Relaxed structures: Cmcm ZrTe5(021) on C2/c SrGa4O7(001)

2 cells of ZrTe5(021) on 2 of SrGa4O7(001), with [100] along [1-10]; the film is strained by +1.7% and −2.5% in the plane and +0.9% along its normal. The learned potential PET-MAD placed the film on the substrate, for up to three pairs of terminations. DFT then relaxed up to 6 Å on each side of the interface, with the rest of the substrate held and the rest of the film rigid, and the same atoms of each slab alone.

The interface (56 Ga, 98 O, 14 Sr, 40 Te and 8 Zr atoms), relaxed in r2SCAN+rVV10:
216
Lattice="8.1554 0 0 -2.2538 15.2056 0 0 0 46.08" pbc="T T F"
O 0.523 1.129 6.804
O 3.474 8.731 6.804
O 6.069 3.231 7.023
O 0.865 10.834 7.023
O 4.337 5.759 7.107
O -0.868 13.362 7.107
O 1.443 6.883 7.385
O 4.394 14.486 7.385
Sr 5.221 1.294 7.634
Ga 3.28 7.075 7.552
Sr 0.017 8.897 7.634
Ga -1.925 14.677 7.552
Ga 1.445 2.208 7.781
Ga 4.396 9.811 7.781
Ga 5.489 4.641 7.886
Ga 0.284 12.244 7.886
Ga 0.69 5.499 8.196
Ga 3.641 13.101 8.196
O 1.479 3.9 8.262
O 4.43 11.503 8.262
O 7.049 5.666 8.544
O 1.845 13.269 8.544
O 2.806 1.517 8.812
O 5.756 9.12 8.812
O 3.468 7.36 9.521
O -1.737 14.962 9.521
O 4.863 4.146 9.609
O -0.342 11.749 9.609
O 6.196 1.445 9.895
O 0.991 9.047 9.895
Ga 2.104 0.477 10.18
O 0.974 5.996 10.18
Ga 5.055 8.079 10.18
O 3.925 13.598 10.18
Ga 7.239 5.741 10.399
Ga 2.034 13.344 10.399
Ga 7.1 0.005 10.469
Sr 2.636 3.819 10.468
Ga 1.896 7.607 10.469
Sr 5.587 11.422 10.468
Ga 5.755 3.009 10.705
Ga 0.55 10.611 10.705
O 6.227 7.035 11.087
O 1.022 14.638 11.087
O 7.158 4.127 11.319
O 1.953 11.73 11.319
O 1.694 1.714 11.501
O 4.644 9.317 11.501
O 4.652 2.656 12.133
O -0.552 10.259 12.133
O 7.431 0.219 12.327
O 2.227 7.822 12.327
O 3.005 4.928 12.611
O 5.956 12.531 12.611
Ga 0.603 1.399 12.921
Ga 3.554 9.002 12.921
Sr 3.845 0.538 13.192
Ga 7.419 4.404 13.157
O 0.079 6.038 13.192
Ga 1.898 6.207 13.228
Sr 6.796 8.14 13.192
Ga 2.214 12.007 13.157
O 3.03 13.641 13.192
Ga 4.849 13.81 13.228
Ga 4.214 3.872 13.464
Ga -0.99 11.475 13.464
O 0.055 2.909 13.774
O 3.006 10.512 13.774
O 5.795 4.682 14.058
O 0.59 12.285 14.058
O 1.578 0.551 14.251
O 4.529 8.154 14.251
O 3.522 2.94 14.879
O 6.473 10.543 14.879
O 2.256 6.412 15.073
O 5.207 14.015 15.073
O 5.044 0.582 15.357
O -0.16 8.185 15.357
Ga 3.836 7.222 15.667
Ga -1.369 14.825 15.667
Sr 1.255 2.953 15.938
Ga 6.152 4.886 15.903
O -0.184 5.056 15.938
Sr 4.206 10.556 15.938
Ga 0.948 12.489 15.903
O 2.766 12.659 15.938
Ga 0.632 6.69 15.974
Ga 3.582 14.293 15.974
Ga 4.497 2.092 16.21
Ga -0.708 9.694 16.21
O 5.045 6.165 16.52
O -0.159 13.768 16.52
O 5.824 3.272 16.804
O 0.619 10.874 16.804
O 0.447 0.835 16.998
O 3.398 8.438 16.998
O 3.377 1.783 17.625
O 6.328 9.386 17.625
O 0.952 6.949 17.819
O 3.903 14.552 17.819
O 1.73 4.056 18.103
O 4.681 11.659 18.103
Ga 7.483 0.527 18.413
Ga 2.279 8.129 18.413
Ga 6.144 3.531 18.649
Ga 0.939 11.134 18.649
O 6.96 5.165 18.685
Ga 0.623 5.335 18.72
Sr 5.521 7.268 18.685
O 1.755 12.768 18.685
Ga 3.574 12.938 18.72
Sr 0.316 14.87 18.685
Ga 2.94 2.999 18.956
Ga 5.89 10.602 18.956
O 6.936 2.036 19.266
O 1.731 9.639 19.266
O 4.52 3.809 19.55
O -0.685 11.412 19.55
O 3.254 7.281 19.744
O -1.951 14.884 19.744
O 2.267 2.091 20.395
O 5.213 9.73 20.403
O 3.939 13.16 20.549
O 0.976 5.541 20.554
O 6.832 7.419 20.683
O 1.451 14.943 20.882
Ga 2.544 6.325 21.174
Ga 5.539 13.962 21.159
Ga 4.91 4.041 21.346
O 6.71 4.226 21.313
Ga -0.691 5.872 21.39
Sr 2.922 9.474 21.434
Ga -0.379 11.565 21.41
Ga 2.337 13.504 21.411
Sr -0.038 2.132 21.484
Ga 6.225 8.795 21.672
O 1.469 11.841 21.688
Ga 3.276 1.308 21.753
O 3.824 5.326 21.974
O -1.408 12.904 22.017
O 4.739 2.394 22.149
O -0.663 10.007 22.361
O 5.142 15.127 22.517
O 2.063 7.458 22.554
O 4.963 8.574 22.996
O 2.111 1.008 23.148
O -0.674 6.306 23.167
O 2.742 13.561 23.248
O 0.369 3.193 23.649
O 3.163 10.578 23.7
Ga 2.006 11.927 23.658
Ga 0.778 7.258 23.903
Ga 3.932 14.879 23.865
Ga 5.04 2.753 24.046
Ga 4.798 10.011 24.068
Sr -0.916 14.06 24.157
Ga -0.383 4.739 24.285
Ga -0.418 10.232 24.32
O 5.227 1.023 24.443
Ga 1.857 2.425 24.371
O 3.363 3.405 24.425
O 5.954 4.303 24.394
Sr 3.692 5.745 24.361
O 0.399 11.9 24.409
O 0.481 8.783 24.792
O 1.167 5.721 24.867
O 6.099 10.699 24.989
O 4.991 14.157 25.221
Te 1.255 1.51 26.828
Te 4.39 14.118 27.108
Te 1.186 14.947 27.058
Te 5.588 1.672 27.18
Te -0.6 4.367 27.549
Te 3.656 4.313 27.57
Te 1.494 9.963 28.809
Te 5.573 9.974 28.827
Te 1.492 6.338 29.251
Te 5.552 6.265 29.267
Zr 1.506 3.351 29.368
Zr 5.586 3.292 29.599
Te 1.509 12.333 30.201
Te 5.569 12.341 30.226
Te 3.483 1.317 30.26
Te 7.67 1.337 30.343
Zr -0.532 10.311 30.98
Zr 3.53 10.301 30.982
Te -0.559 7.34 31.098
Te 3.532 7.329 31.109
Te 3.482 3.735 31.608
Te -0.452 3.781 31.6
Te 1.51 9.252 32.921
Te 5.587 9.252 32.921
Te 1.473 13.82 33.431
Te 5.55 13.82 33.431
Te -0.573 11.758 33.58
Te 3.505 11.758 33.58
Te 1.66 1.087 34.08
Te 5.738 1.087 34.08
Te -0.415 6.571 35.364
Te 3.663 6.571 35.364
Te -0.397 3.055 35.923
Te 3.68 3.055 35.923
Zr 3.7 0.053 36.025
Zr 7.777 0.053 36.025
Te -0.414 8.996 36.694
Te 3.664 8.996 36.694
Te -0.589 13.224 36.815
Te 3.489 13.224 36.815
Zr 1.625 6.964 37.474
Zr 5.703 6.964 37.474
Te 1.645 4.053 37.763
Te 5.722 4.053 37.763
Te 1.656 0.407 38.173
Te 5.734 0.407 38.173
Te -0.413 6.069 39.4
Te 3.665 6.069 39.4

The strained slab of Cmcm ZrTe5(021) alone (40 Te and 8 Zr atoms), relaxed in r2SCAN+rVV10:
48
Lattice="8.1554 0 0 -2.2538 15.2056 0 0 0 25.6" pbc="T T F"
Te 1.482 1.889 6.604
Te 5.56 1.889 6.604
Te 1.247 15.054 6.949
Te 5.325 15.054 6.949
Te -0.576 4.298 7.106
Te 3.501 4.297 7.106
Te 1.454 9.924 8.407
Te 5.531 9.924 8.407
Te 1.463 6.326 8.889
Te 5.541 6.326 8.889
Zr 1.475 3.355 9.184
Zr 5.553 3.355 9.184
Te 1.453 12.331 9.734
Te 5.531 12.331 9.734
Te 3.514 1.314 9.797
Te 7.591 1.315 9.798
Zr -0.587 10.318 10.53
Zr 3.49 10.318 10.53
Te -0.568 7.371 10.713
Te 3.509 7.371 10.713
Te 3.519 3.737 11.289
Te 7.597 3.738 11.289
Te 1.45 9.239 12.475
Te 5.528 9.239 12.475
Te 1.413 13.807 12.985
Te 5.491 13.807 12.985
Te -0.632 11.745 13.134
Te 3.445 11.745 13.134
Te 1.601 1.074 13.634
Te 5.678 1.074 13.634
Te -0.475 6.558 14.918
Te 3.603 6.558 14.918
Te 3.621 3.042 15.476
Te 7.698 3.042 15.476
Zr 3.64 0.04 15.579
Zr 7.718 0.04 15.579
Te -0.473 8.983 16.248
Te 3.604 8.983 16.248
Te -0.648 13.211 16.368
Te 3.429 13.211 16.368
Zr 1.566 6.95 17.027
Zr 5.643 6.95 17.027
Te 1.585 4.04 17.317
Te 5.663 4.04 17.317
Te 1.597 0.394 17.727
Te 5.674 0.394 17.727
Te -0.472 6.055 18.954
Te 3.606 6.055 18.954

The interface (56 Ga, 98 O, 14 Sr, 40 Te and 8 Zr atoms), relaxed in r2SCAN+rVV10:
216
Lattice="8.1554 0 0 -2.2538 15.2056 0 0 0 46.08" pbc="T T F"
O 0.523 1.129 7.062
O 3.474 8.731 7.062
O 6.069 3.231 7.281
O 0.865 10.834 7.281
O 4.337 5.759 7.365
O -0.868 13.362 7.365
O 1.443 6.883 7.643
O 4.394 14.486 7.643
Ga 3.28 7.075 7.81
Ga -1.925 14.677 7.81
Sr 5.221 1.294 7.892
Sr 0.017 8.897 7.892
Ga 1.445 2.208 8.039
Ga 4.396 9.811 8.039
Ga 5.489 4.641 8.144
Ga 0.284 12.244 8.144
O 1.479 3.9 8.52
Ga 0.69 5.499 8.454
O 4.43 11.503 8.52
Ga 3.641 13.101 8.454
O 7.049 5.666 8.802
O 1.845 13.269 8.802
O 2.806 1.517 9.07
O 5.756 9.12 9.07
O 3.468 7.36 9.779
O -1.737 14.962 9.779
O 4.863 4.146 9.867
O -0.342 11.749 9.867
O 6.196 1.445 10.153
O 0.991 9.047 10.153
Ga 2.104 0.477 10.438
O 0.974 5.996 10.438
Ga 5.055 8.079 10.438
O 3.925 13.598 10.438
Ga 7.1 0.005 10.727
Sr 2.636 3.819 10.726
Ga 7.239 5.741 10.657
Ga 1.896 7.607 10.727
Sr 5.587 11.422 10.726
Ga 2.034 13.344 10.657
Ga 5.755 3.009 10.963
Ga 0.55 10.611 10.963
O 6.227 7.035 11.345
O 1.022 14.638 11.345
O 7.158 4.127 11.577
O 1.953 11.73 11.577
O 1.694 1.714 11.759
O 4.644 9.317 11.759
O 4.652 2.656 12.391
O -0.552 10.259 12.391
O 7.431 0.219 12.585
O 2.227 7.822 12.585
O 3.005 4.928 12.869
O 5.956 12.531 12.869
Ga 0.603 1.399 13.179
Ga 3.554 9.002 13.179
Ga 7.419 4.404 13.415
Ga 2.214 12.007 13.415
Sr 3.845 0.538 13.45
O 0.079 6.038 13.45
Ga 1.898 6.207 13.486
Sr 6.796 8.14 13.45
O 3.03 13.641 13.45
Ga 4.849 13.81 13.486
Ga 4.214 3.872 13.722
Ga -0.99 11.475 13.722
O 0.055 2.909 14.032
O 3.006 10.512 14.032
O 5.795 4.682 14.316
O 0.59 12.285 14.316
O 1.578 0.551 14.509
O 4.529 8.154 14.509
O 3.522 2.94 15.137
O 6.473 10.543 15.137
O 2.256 6.412 15.331
O 5.207 14.015 15.331
O 5.044 0.582 15.615
O -0.16 8.185 15.615
Ga 3.836 7.222 15.925
Ga -1.369 14.825 15.925
Sr 1.255 2.953 16.197
Ga 6.152 4.886 16.161
O -0.184 5.056 16.197
Ga 0.632 6.69 16.232
Sr 4.206 10.556 16.197
Ga 0.948 12.489 16.161
O 2.766 12.659 16.197
Ga 3.582 14.293 16.232
Ga 4.497 2.092 16.468
Ga -0.708 9.694 16.468
O 5.045 6.165 16.778
O -0.159 13.768 16.778
O 5.824 3.272 17.062
O 0.619 10.874 17.062
O 0.447 0.835 17.256
O 3.398 8.438 17.256
O 3.377 1.783 17.884
O 6.328 9.386 17.884
O 0.952 6.949 18.077
O 3.903 14.552 18.077
O 1.73 4.056 18.361
O 4.681 11.659 18.361
Ga 7.483 0.527 18.671
Ga 2.279 8.129 18.671
Ga 6.144 3.531 18.907
O 6.96 5.165 18.943
Sr 5.521 7.268 18.943
Ga 0.939 11.134 18.907
O 1.755 12.768 18.943
Sr 0.316 14.87 18.943
Ga 0.623 5.335 18.978
Ga 3.574 12.938 18.978
Ga 2.94 2.999 19.214
Ga 5.89 10.602 19.214
O 6.936 2.036 19.524
O 1.731 9.639 19.524
O 4.52 3.809 19.808
O -0.685 11.412 19.808
O 3.254 7.281 20.002
O -1.951 14.884 20.002
O 5.15 9.726 20.635
O 2.341 2.076 20.667
O 0.972 5.55 20.821
O 3.931 13.157 20.813
O 6.749 7.401 20.968
O 1.433 14.843 21.28
Ga 2.561 6.344 21.422
Ga 5.501 13.962 21.403
Ga 4.91 4.03 21.617
O 6.704 4.249 21.644
Ga -0.689 5.9 21.648
Sr -0.019 2.137 21.671
Ga -0.32 11.579 21.67
O 1.5 11.788 21.693
Sr 2.851 9.631 21.768
Ga 2.374 13.387 21.808
Ga 6.143 8.82 21.911
Ga 3.41 1.289 21.965
O -1.447 12.883 22.236
O 3.728 5.219 22.275
O -0.671 9.96 22.548
O 7.326 0.046 22.641
O 4.752 2.443 22.564
O 2.131 7.457 22.817
O 4.886 8.576 23.249
O 2.224 1.196 23.389
O -0.631 6.358 23.434
O 2.867 13.61 23.621
O 0.387 3.241 23.898
O 3.27 10.741 24.144
Sr -0.612 14.136 24.106
Ga 0.871 7.257 24.16
Ga 4.116 14.996 24.195
Ga 2.049 2.777 24.264
O 0.444 11.847 24.325
Ga 4.832 9.955 24.425
Ga -0.284 10.161 24.439
Ga 5.142 2.775 24.484
Ga -0.359 4.812 24.523
Sr 3.849 5.897 24.601
Ga 2.222 12.136 24.633
O 6.03 4.359 24.811
O 5.476 1.117 25
O 3.475 3.478 25.002
O 0.73 8.81 25.025
O 1.22 5.687 25.117
O 6.281 10.273 25.334
O 5.52 14.537 25.311
Te 5.479 12.989 26.72
Te 1.68 13.627 26.754
Te -0.527 7.168 27.93
Te 3.558 7.231 27.952
Te 3.959 10.873 28.24
Te -0.523 10.691 28.453
Zr -0.476 13.626 28.77
Zr 3.658 13.757 28.843
Te -0.513 4.76 29.281
Te 3.544 4.796 29.263
Te 7.964 0.528 29.555
Te 3.768 0.394 29.822
Zr 1.486 6.814 30.103
Zr 5.614 6.765 30.092
Te 1.486 9.766 30.195
Te 5.567 9.717 30.306
Te 1.573 12.975 30.797
Te 5.698 13.324 30.927
Te 3.55 7.924 31.974
Te -0.566 7.801 32.061
Te -0.489 3.337 32.601
Te 3.589 3.337 32.601
Te 1.556 5.399 32.75
Te 5.634 5.399 32.75
Te 1.597 0.841 33.256
Te 5.674 0.841 33.256
Te 1.411 10.583 34.414
Te 5.488 10.583 34.414
Te 1.401 14.187 34.98
Te 5.479 14.187 34.98
Zr 3.633 1.935 35.211
Zr 7.711 1.935 35.211
Te 1.41 8.166 35.847
Te 5.488 8.166 35.847
Te 1.593 3.942 36.009
Te 5.67 3.942 36.009
Zr -0.63 10.172 36.53
Zr 3.447 10.172 36.53
Te -0.645 13.152 36.792
Te 3.433 13.152 36.792
Te 1.6 1.521 37.331
Te 5.677 1.521 37.331
Te 1.398 11.071 38.587
Te 5.476 11.071 38.587
Te 1.396 6.61 38.757
Te 5.474 6.61 38.757
Te -0.631 8.617 39.099
Te 3.447 8.617 39.099

The strained slab of Cmcm ZrTe5(021) alone (40 Te and 8 Zr atoms), relaxed in r2SCAN+rVV10:
48
Lattice="8.1554 0 0 -2.2538 15.2056 0 0 0 25.6" pbc="T T F"
Te 1.6 13.048 6.572
Te 5.677 13.047 6.573
Te -0.428 7.239 7.829
Te 3.65 7.239 7.829
Te -0.444 10.921 8.198
Te 3.635 10.921 8.198
Zr -0.447 13.839 8.52
Zr 3.63 13.839 8.52
Te -0.425 4.867 9.211
Te 3.653 4.867 9.211
Te 3.842 0.645 9.407
Te 7.92 0.646 9.403
Zr 1.612 6.906 9.975
Zr 5.69 6.906 9.975
Te 1.597 9.889 10.038
Te 5.675 9.889 10.038
Te 1.592 13.381 10.635
Te 5.67 13.384 10.635
Te -0.427 8.006 11.881
Te 3.651 8.006 11.881
Te -0.414 3.468 12.47
Te 3.664 3.468 12.47
Te 1.631 5.531 12.619
Te 5.709 5.531 12.619
Te 1.671 0.973 13.125
Te 5.749 0.973 13.125
Te 1.485 10.714 14.283
Te 5.563 10.714 14.283
Te 1.476 14.318 14.849
Te 5.554 14.318 14.849
Zr 3.708 2.067 15.079
Zr 7.786 2.067 15.079
Te 1.485 8.297 15.716
Te 5.563 8.297 15.716
Te 1.668 4.073 15.878
Te 5.745 4.073 15.878
Zr -0.556 10.303 16.399
Zr 3.522 10.303 16.399
Te -0.57 13.283 16.661
Te 3.508 13.283 16.661
Te 1.674 1.652 17.2
Te 5.752 1.652 17.2
Te 1.473 11.203 18.455
Te 5.551 11.203 18.455
Te 1.471 6.741 18.626
Te 5.549 6.741 18.626
Te -0.556 8.749 18.968
Te 3.522 8.749 18.968
